Relaxed structures from a DFT study of the reaction CH3* + H* → CH4(g) (recombinative desorption) at an atom of a step's edge and the lower terrace's nearest (C-CH3 and Si-H) on otherwise H-covered 4H-SiC(0001) with bilayer steps

They can include metastable forms and reference structures, such as a clean host or a free molecule. Learned potentials proposed many of the starting structures, and made any amorphous part.

A slab (C81H66Si80), relaxed in r2SCAN+rVV10 with the first 96 atoms held:
227
Lattice="12.2996 0 0 0 21.3035 0 0 0 20" pbc="T T F"
H 0 1.775 6
H 3.075 1.775 6
H 6.15 1.775 6
H 9.225 1.775 6
H 1.537 4.438 6
H 4.612 4.438 6
H 7.687 4.438 6
H 10.762 4.438 6
H 0 7.101 6
H 3.075 7.101 6
H 6.15 7.101 6
H 9.225 7.101 6
H 1.537 9.764 6
H 4.612 9.764 6
H 7.687 9.764 6
H 10.762 9.764 6
H 0 12.427 6
H 3.075 12.427 6
H 6.15 12.427 6
H 9.225 12.427 6
H 1.537 15.09 6
H 4.612 15.09 6
H 7.687 15.09 6
H 10.762 15.09 6
H 0 17.753 6
H 3.075 17.753 6
H 6.15 17.753 6
H 9.225 17.753 6
H 1.537 20.416 6
H 4.612 20.416 6
H 7.687 20.416 6
H 10.762 20.416 6
C 0 1.775 7.08
C 3.075 1.775 7.08
C 6.15 1.775 7.08
C 9.225 1.775 7.08
C 1.537 4.438 7.08
C 4.612 4.438 7.08
C 7.687 4.438 7.08
C 10.762 4.438 7.08
C 0 7.101 7.08
C 3.075 7.101 7.08
C 6.15 7.101 7.08
C 9.225 7.101 7.08
C 1.537 9.764 7.08
C 4.612 9.764 7.08
C 7.687 9.764 7.08
C 10.762 9.764 7.08
C 0 12.427 7.08
C 3.075 12.427 7.08
C 6.15 12.427 7.08
C 9.225 12.427 7.08
C 1.537 15.09 7.08
C 4.612 15.09 7.08
C 7.687 15.09 7.08
C 10.762 15.09 7.08
C 0 17.753 7.08
C 3.075 17.753 7.08
C 6.15 17.753 7.08
C 9.225 17.753 7.08
C 1.537 20.416 7.08
C 4.612 20.416 7.08
C 7.687 20.416 7.08
C 10.762 20.416 7.08
Si 0 0 7.707
Si 3.075 0 7.707
Si 6.15 0 7.707
Si 9.225 0 7.707
Si 1.537 2.663 7.707
Si 4.612 2.663 7.707
Si 7.687 2.663 7.707
Si 10.762 2.663 7.707
Si 0 5.326 7.707
Si 3.075 5.326 7.707
Si 6.15 5.326 7.707
Si 9.225 5.326 7.707
Si 1.537 7.989 7.707
Si 4.612 7.989 7.707
Si 7.687 7.989 7.707
Si 10.762 7.989 7.707
Si 0 10.652 7.707
Si 3.075 10.652 7.707
Si 6.15 10.652 7.707
Si 9.225 10.652 7.707
Si 1.537 13.315 7.707
Si 4.612 13.315 7.707
Si 7.687 13.315 7.707
Si 10.762 13.315 7.707
Si 0 15.978 7.707
Si 3.075 15.978 7.707
Si 6.15 15.978 7.707
Si 9.225 15.978 7.707
Si 1.537 18.641 7.707
Si 4.612 18.641 7.707
Si 7.687 18.641 7.707
Si 10.762 18.641 7.707
C 0 0.004 9.545
C 3.075 0.003 9.546
C 6.15 0.003 9.546
C 9.225 0.004 9.545
C 1.538 2.646 9.578
C 4.612 2.645 9.577
C 7.687 2.646 9.578
C 10.762 2.647 9.578
C 0 5.295 9.601
C 3.076 5.293 9.598
C 6.149 5.293 9.598
C 9.224 5.295 9.601
C 1.538 7.967 9.603
C 4.612 7.985 9.623
C 7.686 7.967 9.603
C 10.762 7.966 9.603
C 0.001 10.643 9.611
C 9.224 10.643 9.611
C 3.075 10.652 9.622
C 6.15 10.652 9.622
C 1.528 13.328 9.581
C 4.612 13.325 9.592
C 7.697 13.328 9.581
C 10.762 13.32 9.596
C 3.074 15.995 9.6
C 6.151 15.995 9.6
C 9.226 15.996 9.6
C 12.298 15.996 9.6
C 1.537 18.676 9.649
C 4.612 18.675 9.649
C 7.688 18.676 9.649
C 10.762 18.676 9.649
Si 0 1.753 10.172
Si 3.075 1.752 10.171
Si 6.15 1.752 10.171
Si 9.225 1.753 10.172
Si 1.538 4.397 10.228
Si 4.612 4.395 10.227
Si 7.687 4.397 10.228
Si 10.762 4.398 10.23
Si 0 7.064 10.234
Si 3.076 7.062 10.231
Si 6.149 7.062 10.231
Si 9.224 7.064 10.233
Si 1.54 9.743 10.249
Si 7.685 9.743 10.249
Si 10.762 9.743 10.245
Si 0.001 12.429 10.203
Si 3.062 12.446 10.191
Si 6.163 12.446 10.191
Si 9.224 12.429 10.203
Si 1.535 15.102 10.21
Si 4.613 15.103 10.214
Si 7.69 15.102 10.21
Si 10.762 15.101 10.214
Si -0.001 17.772 10.244
Si 3.074 17.771 10.244
Si 6.15 17.771 10.244
Si 9.225 17.772 10.244
Si 4.612 9.771 10.301
Si 1.537 20.494 10.256
Si 4.612 20.494 10.256
Si 7.688 20.494 10.256
Si 10.762 20.494 10.256
H 0.011 12.466 11.696
H 9.214 12.466 11.696
H 3.004 12.552 11.668
H 6.222 12.552 11.668
H 1.535 15.085 11.7
H 4.613 15.092 11.704
H 7.69 15.085 11.7
H 10.762 15.093 11.704
H 0 17.736 11.736
H 3.075 17.736 11.736
H 6.15 17.736 11.736
H 9.225 17.737 11.736
C -0.001 1.58 12.047
C 3.074 1.579 12.047
C 6.15 1.579 12.047
C 9.226 1.58 12.047
C 1.535 4.281 12.115
C 4.612 4.278 12.114
C 7.69 4.281 12.115
C 10.762 4.286 12.117
C 0 6.983 12.121
C 3.071 6.96 12.112
C 6.154 6.96 12.112
C 9.225 6.984 12.121
C 1.544 9.617 12.125
C 7.68 9.617 12.125
C 10.762 9.629 12.121
C 4.612 9.647 12.214
Si 1.537 0.512 12.346
Si 4.612 0.512 12.346
Si 7.688 0.512 12.346
Si 10.762 0.511 12.345
H 10.762 10.642 12.547
H 1.551 10.627 12.558
H 7.674 10.627 12.558
Si 3.074 3.353 12.717
Si 6.151 3.353 12.718
Si 9.226 3.354 12.718
Si 12.298 3.354 12.718
Si 1.533 6.068 12.731
Si 4.612 6.065 12.728
Si 7.692 6.068 12.731
Si 10.762 6.078 12.734
Si 3.071 8.717 12.752
Si 6.154 8.717 12.752
Si 0 8.76 12.752
Si 9.224 8.76 12.752
H 3.736 11.527 13.026
H 5.482 11.532 13.021
C 4.612 10.894 13.156
H 1.536 21.193 13.696
H 4.612 21.194 13.697
H 7.688 21.194 13.697
H 10.763 21.192 13.696
H -0.001 3.343 14.208
H 3.074 3.344 14.208
H 6.151 3.344 14.208
H 9.225 3.344 14.208
H 1.537 6.079 14.223
H 4.613 6.084 14.22
H 7.688 6.08 14.223
H 10.762 6.086 14.225
H 3.054 8.703 14.244
H 6.171 8.704 14.244
H 9.227 8.763 14.242
H 12.297 8.764 14.242
H 4.615 10.56 14.198

A slab (C81H68Si80), relaxed in r2SCAN+rVV10 with the first 96 atoms held:
229
Lattice="12.2996 0 0 0 21.3035 0 0 0 20" pbc="T T F"
H 0 1.775 6
H 3.075 1.775 6
H 6.15 1.775 6
H 9.225 1.775 6
H 1.537 4.438 6
H 4.612 4.438 6
H 7.687 4.438 6
H 10.762 4.438 6
H 0 7.101 6
H 3.075 7.101 6
H 6.15 7.101 6
H 9.225 7.101 6
H 1.537 9.764 6
H 4.612 9.764 6
H 7.687 9.764 6
H 10.762 9.764 6
H 0 12.427 6
H 3.075 12.427 6
H 6.15 12.427 6
H 9.225 12.427 6
H 1.537 15.09 6
H 4.612 15.09 6
H 7.687 15.09 6
H 10.762 15.09 6
H 0 17.753 6
H 3.075 17.753 6
H 6.15 17.753 6
H 9.225 17.753 6
H 1.537 20.416 6
H 4.612 20.416 6
H 7.687 20.416 6
H 10.762 20.416 6
C 0 1.775 7.08
C 3.075 1.775 7.08
C 6.15 1.775 7.08
C 9.225 1.775 7.08
C 1.537 4.438 7.08
C 4.612 4.438 7.08
C 7.687 4.438 7.08
C 10.762 4.438 7.08
C 0 7.101 7.08
C 3.075 7.101 7.08
C 6.15 7.101 7.08
C 9.225 7.101 7.08
C 1.537 9.764 7.08
C 4.612 9.764 7.08
C 7.687 9.764 7.08
C 10.762 9.764 7.08
C 0 12.427 7.08
C 3.075 12.427 7.08
C 6.15 12.427 7.08
C 9.225 12.427 7.08
C 1.537 15.09 7.08
C 4.612 15.09 7.08
C 7.687 15.09 7.08
C 10.762 15.09 7.08
C 0 17.753 7.08
C 3.075 17.753 7.08
C 6.15 17.753 7.08
C 9.225 17.753 7.08
C 1.537 20.416 7.08
C 4.612 20.416 7.08
C 7.687 20.416 7.08
C 10.762 20.416 7.08
Si 0 0 7.707
Si 3.075 0 7.707
Si 6.15 0 7.707
Si 9.225 0 7.707
Si 1.537 2.663 7.707
Si 4.612 2.663 7.707
Si 7.687 2.663 7.707
Si 10.762 2.663 7.707
Si 0 5.326 7.707
Si 3.075 5.326 7.707
Si 6.15 5.326 7.707
Si 9.225 5.326 7.707
Si 1.537 7.989 7.707
Si 4.612 7.989 7.707
Si 7.687 7.989 7.707
Si 10.762 7.989 7.707
Si 0 10.652 7.707
Si 3.075 10.652 7.707
Si 6.15 10.652 7.707
Si 9.225 10.652 7.707
Si 1.537 13.315 7.707
Si 4.612 13.315 7.707
Si 7.687 13.315 7.707
Si 10.762 13.315 7.707
Si 0 15.978 7.707
Si 3.075 15.978 7.707
Si 6.15 15.978 7.707
Si 9.225 15.978 7.707
Si 1.537 18.641 7.707
Si 4.612 18.641 7.707
Si 7.687 18.641 7.707
Si 10.762 18.641 7.707
C 0 0.007 9.546
C 3.075 0.007 9.546
C 6.15 0.007 9.546
C 9.225 0.007 9.546
C 10.762 2.65 9.578
C 1.537 2.65 9.578
C 4.612 2.65 9.578
C 7.687 2.65 9.578
C 0 5.298 9.601
C 3.075 5.298 9.601
C 6.15 5.298 9.601
C 9.225 5.298 9.601
C 1.537 7.968 9.602
C 4.612 7.969 9.603
C 7.687 7.969 9.602
C 10.762 7.969 9.603
C 0 10.644 9.608
C 3.075 10.644 9.608
C 6.15 10.644 9.609
C 9.225 10.644 9.609
C 1.538 13.32 9.595
C 4.613 13.321 9.595
C 7.688 13.321 9.595
C 10.762 13.32 9.596
C 0 15.995 9.6
C 3.075 15.994 9.6
C 6.15 15.994 9.6
C 9.225 15.995 9.6
C 1.538 18.677 9.65
C 4.612 18.677 9.65
C 7.687 18.677 9.65
C 10.762 18.677 9.65
Si 0 1.757 10.172
Si 3.075 1.757 10.172
Si 6.15 1.757 10.172
Si 9.225 1.757 10.172
Si 1.537 4.401 10.23
Si 4.612 4.401 10.23
Si 7.687 4.401 10.23
Si 10.762 4.401 10.23
Si 0 7.067 10.234
Si 3.075 7.067 10.234
Si 6.15 7.067 10.234
Si 9.225 7.067 10.234
Si 1.538 9.744 10.243
Si 4.612 9.745 10.244
Si 7.687 9.745 10.244
Si 10.762 9.745 10.244
Si 0 12.428 10.205
Si 3.076 12.428 10.205
Si 6.15 12.428 10.206
Si 9.225 12.428 10.206
Si 1.538 15.1 10.214
Si 4.612 15.1 10.215
Si 7.687 15.1 10.214
Si 10.763 15.1 10.214
Si 0 17.772 10.245
Si 3.075 17.772 10.245
Si 6.15 17.772 10.245
Si 9.225 17.772 10.245
Si 1.537 20.497 10.258
Si 4.612 20.497 10.258
Si 7.687 20.497 10.258
Si 10.762 20.497 10.258
H 0 12.462 11.697
H 3.079 12.462 11.696
H 6.15 12.463 11.698
H 9.225 12.462 11.698
H 1.537 15.091 11.705
H 4.61 15.09 11.706
H 7.687 15.093 11.704
H 10.763 15.092 11.705
H 0 17.735 11.736
H 3.075 17.735 11.736
H 6.15 17.736 11.736
H 9.225 17.736 11.736
C 0 1.589 12.048
C 3.075 1.589 12.048
C 6.15 1.589 12.048
C 9.225 1.589 12.048
C 1.537 4.295 12.117
C 4.612 4.295 12.117
C 7.687 4.295 12.117
C 10.762 4.295 12.117
C 0 6.993 12.121
C 3.075 6.994 12.121
C 6.15 6.994 12.121
C 9.225 6.993 12.121
C 1.537 9.637 12.117
C 4.612 9.638 12.12
C 7.687 9.637 12.119
C 10.762 9.637 12.119
Si 1.537 0.521 12.347
Si 4.612 0.521 12.347
Si 7.687 0.521 12.347
Si 10.762 0.521 12.347
H 1.537 10.651 12.54
H 4.613 10.654 12.541
H 7.687 10.652 12.542
H 10.762 10.652 12.542
Si 0 3.365 12.72
Si 3.075 3.365 12.719
Si 6.15 3.365 12.719
Si 9.225 3.365 12.719
Si 1.537 6.087 12.735
Si 4.612 6.087 12.734
Si 7.687 6.087 12.735
Si 10.762 6.087 12.735
Si 3.074 8.772 12.749
Si 0.001 8.771 12.75
Si 6.149 8.771 12.75
Si 9.225 8.771 12.75
H 1.537 21.204 13.698
H 4.612 21.204 13.699
H 7.687 21.204 13.698
H 10.762 21.204 13.698
H 1.56 12.757 13.838
H 0 3.352 14.21
H 3.075 3.352 14.21
H 6.15 3.352 14.209
H 9.225 3.352 14.21
H 1.537 6.095 14.226
H 4.612 6.095 14.226
H 7.687 6.095 14.226
H 10.762 6.094 14.226
H 0.002 8.776 14.241
H 3.073 8.775 14.24
H 6.149 8.774 14.241
H 9.225 8.773 14.241
H 2.857 11.671 14.403
C 2.133 12.428 14.704
H 2.661 13.28 15.127
H 1.462 12.007 15.449

A slab (C81H66Si80), relaxed in r2SCAN+rVV10 with the first 96 atoms held:
227
Lattice="12.2996 0 0 0 21.3035 0 0 0 20" pbc="T T F"
H 0 1.775 6
H 3.075 1.775 6
H 6.15 1.775 6
H 9.225 1.775 6
H 1.537 4.438 6
H 4.612 4.438 6
H 7.687 4.438 6
H 10.762 4.438 6
H 0 7.101 6
H 3.075 7.101 6
H 6.15 7.101 6
H 9.225 7.101 6
H 1.537 9.764 6
H 4.612 9.764 6
H 7.687 9.764 6
H 10.762 9.764 6
H 0 12.427 6
H 3.075 12.427 6
H 6.15 12.427 6
H 9.225 12.427 6
H 1.537 15.09 6
H 4.612 15.09 6
H 7.687 15.09 6
H 10.762 15.09 6
H 0 17.753 6
H 3.075 17.753 6
H 6.15 17.753 6
H 9.225 17.753 6
H 1.537 20.416 6
H 4.612 20.416 6
H 7.687 20.416 6
H 10.762 20.416 6
C 0 1.775 7.08
C 3.075 1.775 7.08
C 6.15 1.775 7.08
C 9.225 1.775 7.08
C 1.537 4.438 7.08
C 4.612 4.438 7.08
C 7.687 4.438 7.08
C 10.762 4.438 7.08
C 0 7.101 7.08
C 3.075 7.101 7.08
C 6.15 7.101 7.08
C 9.225 7.101 7.08
C 1.537 9.764 7.08
C 4.612 9.764 7.08
C 7.687 9.764 7.08
C 10.762 9.764 7.08
C 0 12.427 7.08
C 3.075 12.427 7.08
C 6.15 12.427 7.08
C 9.225 12.427 7.08
C 1.537 15.09 7.08
C 4.612 15.09 7.08
C 7.687 15.09 7.08
C 10.762 15.09 7.08
C 0 17.753 7.08
C 3.075 17.753 7.08
C 6.15 17.753 7.08
C 9.225 17.753 7.08
C 1.537 20.416 7.08
C 4.612 20.416 7.08
C 7.687 20.416 7.08
C 10.762 20.416 7.08
Si 0 0 7.707
Si 3.075 0 7.707
Si 6.15 0 7.707
Si 9.225 0 7.707
Si 1.537 2.663 7.707
Si 4.612 2.663 7.707
Si 7.687 2.663 7.707
Si 10.762 2.663 7.707
Si 0 5.326 7.707
Si 3.075 5.326 7.707
Si 6.15 5.326 7.707
Si 9.225 5.326 7.707
Si 1.537 7.989 7.707
Si 4.612 7.989 7.707
Si 7.687 7.989 7.707
Si 10.762 7.989 7.707
Si 0 10.652 7.707
Si 3.075 10.652 7.707
Si 6.15 10.652 7.707
Si 9.225 10.652 7.707
Si 1.537 13.315 7.707
Si 4.612 13.315 7.707
Si 7.687 13.315 7.707
Si 10.762 13.315 7.707
Si 0 15.978 7.707
Si 3.075 15.978 7.707
Si 6.15 15.978 7.707
Si 9.225 15.978 7.707
Si 1.537 18.641 7.707
Si 4.612 18.641 7.707
Si 7.687 18.641 7.707
Si 10.762 18.641 7.707
C 0 0.007 9.546
C 3.075 0.008 9.546
C 6.15 0.008 9.546
C 9.225 0.007 9.546
C 1.537 2.651 9.579
C 4.612 2.652 9.579
C 7.687 2.651 9.579
C 10.762 2.65 9.578
C -0.001 5.298 9.601
C 3.074 5.3 9.603
C 6.15 5.299 9.603
C 9.224 5.298 9.601
C 1.536 7.968 9.603
C 4.613 7.964 9.597
C 7.687 7.97 9.604
C 10.762 7.969 9.603
C 0 10.645 9.609
C 3.071 10.632 9.6
C 6.151 10.648 9.606
C 9.224 10.645 9.608
C 1.538 13.32 9.605
C 4.619 13.322 9.601
C 7.688 13.321 9.596
C 10.763 13.321 9.595
C 0.001 15.994 9.6
C 3.076 15.994 9.601
C 6.15 15.995 9.601
C 9.225 15.995 9.6
C 1.538 18.677 9.65
C 4.613 18.677 9.65
C 7.687 18.677 9.65
C 10.762 18.677 9.649
Si 0 1.758 10.172
Si 3.075 1.758 10.172
Si 6.149 1.758 10.172
Si 9.224 1.758 10.172
Si 1.537 4.403 10.231
Si 4.612 4.404 10.232
Si 7.687 4.402 10.231
Si 10.762 4.402 10.23
Si -0.001 7.067 10.235
Si 3.074 7.07 10.238
Si 6.15 7.07 10.238
Si 9.224 7.068 10.234
Si 1.534 9.741 10.245
Si 7.686 9.746 10.244
Si 10.761 9.745 10.244
Si 4.613 9.755 10.235
Si 3.083 12.413 10.19
Si 6.154 12.426 10.216
Si 9.225 12.429 10.206
Si 12.297 12.426 10.211
Si 1.539 15.103 10.219
Si 4.613 15.103 10.22
Si 7.688 15.1 10.214
Si 10.763 15.101 10.214
Si 0 17.772 10.245
Si 3.075 17.772 10.245
Si 6.15 17.772 10.245
Si 9.225 17.772 10.245
Si 1.538 20.498 10.258
Si 4.612 20.498 10.258
Si 7.687 20.498 10.258
Si 10.762 20.497 10.258
H 6.154 12.453 11.707
H 9.227 12.464 11.698
H 12.291 12.461 11.703
H 1.537 15.1 11.71
H 4.612 15.097 11.71
H 7.688 15.093 11.705
H 10.762 15.093 11.704
H 0 17.735 11.736
H 3.075 17.736 11.736
H 6.15 17.736 11.736
H 9.225 17.736 11.736
C -0.001 1.589 12.048
C 3.075 1.591 12.048
C 6.149 1.591 12.048
C 9.224 1.589 12.048
C 1.536 4.296 12.118
C 4.611 4.3 12.119
C 7.687 4.296 12.118
C 10.761 4.296 12.118
C 3.068 6.996 12.128
C 6.153 6.995 12.127
C 9.224 6.995 12.122
C 12.297 6.996 12.122
C 4.607 9.524 12.063
C 1.528 9.646 12.118
C 7.69 9.646 12.12
C 10.759 9.639 12.119
Si 1.537 0.522 12.348
Si 4.612 0.523 12.348
Si 7.686 0.522 12.347
Si 10.762 0.521 12.347
H 1.527 10.663 12.533
H 7.698 10.661 12.539
H 10.76 10.654 12.541
Si 3.074 3.368 12.72
Si 6.149 3.368 12.72
Si 9.224 3.365 12.72
Si 12.298 3.365 12.72
Si 1.532 6.088 12.738
Si 4.611 6.095 12.739
Si 7.69 6.087 12.738
Si 10.761 6.088 12.735
Si 3.064 8.793 12.759
Si 6.153 8.79 12.758
Si 9.224 8.773 12.75
Si 12.296 8.774 12.75
H 1.989 12.95 13.644
H 1.538 21.205 13.699
H 4.612 21.205 13.699
H 7.686 21.205 13.699
H 10.762 21.204 13.699
H 3.491 12.011 13.774
H 3.074 3.353 14.21
H 6.15 3.354 14.21
H 9.225 3.352 14.21
H 12.298 3.352 14.21
H 1.528 6.092 14.23
H 4.611 6.098 14.23
H 7.694 6.093 14.229
H 10.76 6.095 14.226
H 3.075 8.796 14.249
H 6.141 8.796 14.247
H 9.224 8.774 14.241
H 12.297 8.776 14.241
C 2.671 12.457 14.336
H 2.139 11.683 14.888
H 3.067 13.191 15.035
